Relaxed structures: F-43m BeTe(100) on I4/mmm SrO2(001)

4 cells of BeTe(100) on 5 of SrO2(001), with [01-1] along [120]; the film is strained by −1.1% and −1.1% in the plane and +1.0% along its normal. The learned potential PET-MAD placed the film on the substrate, for up to three pairs of terminations. DFT then relaxed up to 6 Å on each side of the interface, with the rest of the substrate held and the rest of the film rigid, and the same atoms of each slab alone.

The interface (28 Be, 60 O, 30 Sr and 28 Te atoms), relaxed in r2SCAN+rVV10:
146
Lattice="3.5317 7.0633 0 -7.0633 3.5317 0 0 0 51.2" pbc="T T F"
O -3.536 3.525 6.635
O -0.004 3.525 6.635
O -3.536 7.056 6.635
O -0.004 7.056 6.635
O 3.528 7.056 6.635
Sr -1.77 1.759 7.433
Sr -5.301 5.291 7.433
Sr -1.77 5.291 7.433
Sr 1.762 5.291 7.433
Sr -1.77 8.822 7.433
O -3.535 3.525 8.143
O -0.003 3.525 8.143
O -3.535 7.057 8.143
O -0.003 7.057 8.143
O 3.528 7.057 8.143
O -1.775 1.771 9.987
O -5.307 5.303 9.987
O -1.775 5.303 9.987
O 1.756 5.303 9.987
O -1.775 8.835 9.987
Sr -3.536 3.532 10.738
Sr -0.005 3.532 10.738
Sr -3.536 7.064 10.738
Sr -0.005 7.064 10.738
Sr 3.527 7.064 10.738
O -1.766 1.766 11.478
O -5.298 5.298 11.478
O -1.766 5.298 11.478
O 1.766 5.298 11.478
O -1.766 8.829 11.478
O 0 0 13.3
O -3.532 3.532 13.3
O 0 3.532 13.3
O -3.532 7.063 13.3
O 0 7.063 13.3
Sr -1.766 1.766 14.049
Sr -5.298 5.298 14.049
Sr -1.766 5.298 14.049
Sr 1.766 5.298 14.049
Sr -1.766 8.829 14.049
O 0 0 14.798
O -3.532 3.532 14.798
O 0 3.532 14.798
O -3.532 7.063 14.798
O 0 7.063 14.798
O -1.766 1.766 16.62
O -5.298 5.298 16.62
O -1.766 5.298 16.62
O 1.766 5.298 16.62
O -1.766 8.829 16.62
Sr 0 0 17.369
Sr -3.532 3.532 17.369
Sr 0 3.532 17.369
Sr -3.532 7.063 17.369
Sr 0 7.063 17.369
O -1.766 1.766 18.118
O -5.298 5.298 18.118
O -1.766 5.298 18.118
O 1.766 5.298 18.118
O -1.766 8.829 18.118
O 0 0 19.941
O -3.532 3.532 19.941
O 0 3.532 19.941
O -3.532 7.063 19.941
O 0 7.063 19.941
Sr -1.784 1.76 20.574
Sr -1.753 5.299 20.637
Sr -5.296 5.293 20.664
Sr 1.774 5.3 20.659
Sr -1.769 8.831 20.866
O -0.059 0.084 21.422
O -3.44 3.515 21.423
O -0.085 3.508 21.426
O -3.5 6.988 21.422
O 0.019 7.056 21.434
O -5.302 5.304 23.148
O 1.796 5.311 23.1
O -1.765 8.851 23.365
O -1.797 5.373 23.521
O -1.636 1.801 23.795
Sr -3.629 3.533 23.895
Sr 0.185 3.573 23.927
Sr -3.541 7.178 23.904
Sr -3.439 10.522 23.901
Sr -0.058 7.11 24.024
O -5.279 5.282 24.645
O 1.802 5.402 24.602
O -1.707 4.765 24.898
O -2.289 1.842 25.149
O -1.942 7.116 25.948
Be -2.09 5.66 26.133
Be -1.438 1.63 26.448
Te -1.475 8.819 27.103
Te 0.013 3.249 27.354
Te 1.792 6.571 27.376
Te -3.669 4.643 27.592
Be -5.337 5.862 28.848
Be 0.097 7.658 28.759
Be -3.421 9.391 28.752
Be -1.725 4.031 28.901
Te -0.844 5.883 30.201
Te -4.334 7.619 30.195
Te -2.581 2.27 30.304
Te -6.141 4.061 30.262
Be 0.94 4.973 31.627
Be -0.827 1.396 31.698
Be -4.361 3.184 31.675
Be -2.601 6.72 31.655
Te 0.053 3.184 33.087
Te -3.479 4.95 33.087
Te 1.819 6.716 33.087
Te -1.713 8.482 33.087
Be -1.713 4.067 34.512
Be -5.244 5.833 34.512
Be 0.053 7.599 34.512
Be -3.479 9.365 34.512
Te -2.596 2.301 35.937
Te -6.127 4.067 35.937
Te -0.83 5.833 35.937
Te -4.362 7.599 35.937
Be -0.83 1.418 37.362
Be -4.362 3.184 37.362
Be 0.936 4.95 37.362
Be -2.596 6.716 37.362
Te 0.053 3.184 38.786
Te -3.479 4.95 38.786
Te 1.819 6.716 38.786
Te -1.713 8.482 38.786
Be -1.713 4.067 40.211
Be -5.244 5.833 40.211
Be 0.053 7.599 40.211
Be -3.479 9.365 40.211
Te -6.122 4.079 41.601
Te -0.825 5.845 41.601
Te -2.61 2.276 41.664
Te -4.376 7.573 41.664
Be -0.746 1.437 43.138
Be -4.401 3.264 43.138
Be 0.897 5.03 43.138
Be -2.512 6.735 43.138
Be -5.051 6.234 43.854
Be 0.246 8 43.854
Te -0.051 3.298 44.577
Te -3.336 4.941 44.577
Te 1.962 6.707 44.577
Te -1.816 8.595 44.577

The strained slab of F-43m BeTe(100) alone (28 Be and 28 Te atoms), relaxed in r2SCAN+rVV10:
56
Lattice="3.5317 7.0633 0 -7.0633 3.5317 0 0 0 30.72" pbc="T T F"
Te 0.137 3.334 6.711
Te -3.539 4.817 6.712
Te 1.76 6.583 6.711
Te -1.632 8.633 6.711
Be -1.184 1.61 7.274
Be -2.213 6.539 7.268
Be -1.701 4.074 8.168
Be -5.233 5.841 8.194
Be 0.064 7.607 8.167
Be -3.468 9.372 8.194
Te -2.552 2.292 9.668
Te -6.111 4.073 9.656
Te -0.851 5.857 9.668
Te -4.354 7.608 9.657
Be -0.787 1.41 11.089
Be -4.372 3.203 11.082
Be 0.97 4.947 11.082
Be -2.615 6.739 11.089
Te 0.065 3.192 12.505
Te -3.467 4.957 12.505
Te 1.831 6.723 12.505
Te -1.701 8.489 12.505
Be -1.701 4.074 13.93
Be -5.232 5.84 13.93
Be 0.065 7.606 13.93
Be -3.467 9.372 13.93
Te -2.584 2.309 15.354
Te -6.115 4.074 15.354
Te -0.818 5.84 15.354
Te -4.349 7.606 15.354
Be -0.818 1.426 16.779
Be -4.35 3.192 16.779
Be 0.948 4.957 16.779
Be -2.584 6.723 16.779
Te 0.065 3.192 18.204
Te -3.467 4.957 18.204
Te 1.831 6.723 18.204
Te -1.701 8.489 18.204
Be -1.701 4.074 19.629
Be -5.232 5.84 19.629
Be 0.065 7.606 19.629
Be -3.467 9.372 19.629
Te -6.11 4.086 21.018
Te -0.813 5.852 21.018
Te -2.598 2.283 21.081
Te -4.364 7.581 21.081
Be -0.734 1.444 22.555
Be -4.389 3.272 22.555
Be 0.909 5.037 22.555
Be -2.5 6.742 22.555
Be -5.039 6.242 23.271
Be 0.258 8.008 23.271
Te -0.039 3.305 23.994
Te -3.324 4.948 23.995
Te 1.974 6.714 23.995
Te -1.804 8.603 23.994

The interface (28 Be, 60 O, 30 Sr and 28 Te atoms), relaxed in r2SCAN+rVV10:
146
Lattice="3.5317 7.0633 0 -7.0633 3.5317 0 0 0 56" pbc="T T F"
O -3.536 3.525 7.367
O -0.004 3.525 7.367
O -3.536 7.056 7.367
O -0.004 7.056 7.367
O 3.528 7.056 7.367
Sr -1.77 1.759 8.165
Sr -5.301 5.291 8.165
Sr -1.77 5.291 8.165
Sr 1.762 5.291 8.165
Sr -1.77 8.822 8.165
O -3.535 3.525 8.875
O -0.003 3.525 8.875
O -3.535 7.057 8.875
O -0.003 7.057 8.875
O 3.528 7.057 8.875
O -1.775 1.771 10.719
O -5.307 5.303 10.719
O -1.775 5.303 10.719
O 1.756 5.303 10.719
O -1.775 8.835 10.719
Sr -3.536 3.532 11.47
Sr -0.005 3.532 11.47
Sr -3.536 7.064 11.47
Sr -0.005 7.064 11.47
Sr 3.527 7.064 11.47
O -1.766 1.766 12.21
O -5.298 5.298 12.21
O -1.766 5.298 12.21
O 1.766 5.298 12.21
O -1.766 8.829 12.21
O 0 0 14.032
O -3.532 3.532 14.032
O 0 3.532 14.032
O -3.532 7.063 14.032
O 0 7.063 14.032
Sr -1.766 1.766 14.781
Sr -5.298 5.298 14.781
Sr -1.766 5.298 14.781
Sr 1.766 5.298 14.781
Sr -1.766 8.829 14.781
O 0 0 15.53
O -3.532 3.532 15.53
O 0 3.532 15.53
O -3.532 7.063 15.53
O 0 7.063 15.53
O -1.766 1.766 17.353
O -5.298 5.298 17.353
O -1.766 5.298 17.353
O 1.766 5.298 17.353
O -1.766 8.829 17.353
Sr 0 0 18.102
Sr -3.532 3.532 18.102
Sr 0 3.532 18.102
Sr -3.532 7.063 18.102
Sr 0 7.063 18.102
O -1.766 1.766 18.851
O -5.298 5.298 18.851
O -1.766 5.298 18.851
O 1.766 5.298 18.851
O -1.766 8.829 18.851
O 0 0 20.673
O -3.532 3.532 20.673
O 0 3.532 20.673
O -3.532 7.063 20.673
O 0 7.063 20.673
Sr -1.766 1.766 21.428
Sr -5.297 5.296 21.429
Sr -1.767 5.297 21.426
Sr 1.766 5.299 21.426
Sr -1.768 8.831 21.429
O 0.002 0.003 22.16
O -3.535 3.53 22.16
O 0.001 3.527 22.157
O -3.533 7.064 22.158
O -0.004 7.07 22.157
O -1.767 1.765 23.994
O -5.3 5.297 24.004
O -1.763 5.3 23.97
O 1.756 5.302 23.967
O -1.768 8.831 24.003
Sr 0.001 0.006 24.722
Sr -3.537 3.527 24.719
Sr -0.003 3.529 24.687
Sr -3.535 7.064 24.7
Sr -0.002 7.068 24.686
O -1.768 1.768 25.497
O -5.291 5.303 25.507
O -1.763 5.302 25.472
O 1.757 5.291 25.469
O -1.777 8.824 25.506
Te -2.598 4.338 28.297
Te 2.695 6 28.296
Be -1.318 3.634 30.048
Be 1.404 6.683 30.048
Be -3.909 4.938 30.061
Be -3.066 8.924 30.063
Te -1.725 1.628 31.331
Te -5.253 3.398 31.344
Te 0.042 5.16 31.34
Te -3.489 6.93 31.355
Be 0.051 0.772 32.786
Be -3.498 2.489 32.787
Be 1.793 4.256 32.793
Be -1.709 6.068 32.791
Te 0.923 2.512 34.218
Te -2.605 4.278 34.196
Te 2.69 6.047 34.196
Te -0.839 7.812 34.218
Be -0.841 3.396 35.63
Be -4.373 5.162 35.63
Be 0.925 6.928 35.63
Be -2.607 8.694 35.63
Te -1.724 1.63 37.055
Te -5.256 3.396 37.055
Te 0.042 5.162 37.055
Te -3.49 6.928 37.055
Be 0.042 0.747 38.48
Be -3.49 2.513 38.48
Be 1.808 4.279 38.48
Be -1.724 6.045 38.48
Te 0.925 2.513 39.905
Te -2.607 4.279 39.905
Te 2.691 6.045 39.905
Te -0.841 7.811 39.905
Be -0.841 3.396 41.329
Be -4.373 5.162 41.329
Be 0.925 6.928 41.329
Be -2.607 8.694 41.329
Te -1.724 1.63 42.754
Te -5.256 3.396 42.754
Te 0.042 5.162 42.754
Te -3.49 6.928 42.754
Be 0.013 0.76 44.173
Be -3.466 2.499 44.171
Be 1.832 4.265 44.171
Be -1.753 6.057 44.173
Te 0.923 2.513 45.609
Te -2.609 4.278 45.609
Te 2.688 6.043 45.609
Te -0.843 7.81 45.609
Be -0.603 3.877 46.878
Be -4.618 4.678 46.876
Be 0.679 6.444 46.876
Be -2.369 9.175 46.878
Te -5.273 3.401 48.643
Te 0.024 5.167 48.643

The strained slab of F-43m BeTe(100) alone (28 Be and 28 Te atoms), relaxed in r2SCAN+rVV10:
56
Lattice="3.5317 7.0633 0 -7.0633 3.5317 0 0 0 33.6" pbc="T T F"
Te -2.612 4.274 6.618
Te 2.685 6.041 6.619
Be -1.318 3.629 8.373
Be -3.904 4.922 8.372
Be 1.392 6.689 8.373
Be -3.085 8.927 8.373
Te -1.729 1.627 9.664
Te -5.261 3.393 9.663
Te 0.037 5.159 9.663
Te -3.495 6.924 9.664
Be 0.048 0.767 11.109
Be -3.507 2.487 11.108
Be 1.791 4.252 11.108
Be -1.718 6.064 11.108
Te 0.919 2.509 12.535
Te -2.612 4.275 12.514
Te 2.685 6.041 12.514
Te -0.847 7.807 12.535
Be -0.847 3.392 13.945
Be -4.379 5.157 13.945
Be 0.919 6.923 13.945
Be -2.613 8.689 13.945
Te -1.73 1.626 15.37
Te -5.262 3.392 15.37
Te 0.036 5.157 15.37
Te -3.496 6.923 15.37
Be 0.036 0.743 16.794
Be -3.496 2.509 16.794
Be 1.802 4.275 16.794
Be -1.73 6.04 16.794
Te 0.919 2.509 18.219
Te -2.613 4.275 18.219
Te 2.685 6.04 18.219
Te -0.847 7.806 18.219
Be -0.847 3.392 19.644
Be -4.379 5.157 19.644
Be 0.919 6.923 19.644
Be -2.613 8.689 19.644
Te -1.73 1.626 21.069
Te -5.262 3.392 21.069
Te 0.036 5.157 21.069
Te -3.496 6.923 21.069
Be 0.007 0.755 22.487
Be -3.472 2.494 22.486
Be 1.826 4.26 22.486
Be -1.759 6.053 22.487
Te 0.916 2.508 23.924
Te -2.615 4.273 23.924
Te 2.682 6.039 23.924
Te -0.849 7.806 23.924
Be -0.609 3.873 25.192
Be -4.624 4.674 25.191
Be 0.673 6.44 25.191
Be -2.375 9.171 25.192
Te -5.279 3.397 26.958
Te 0.018 5.163 26.958
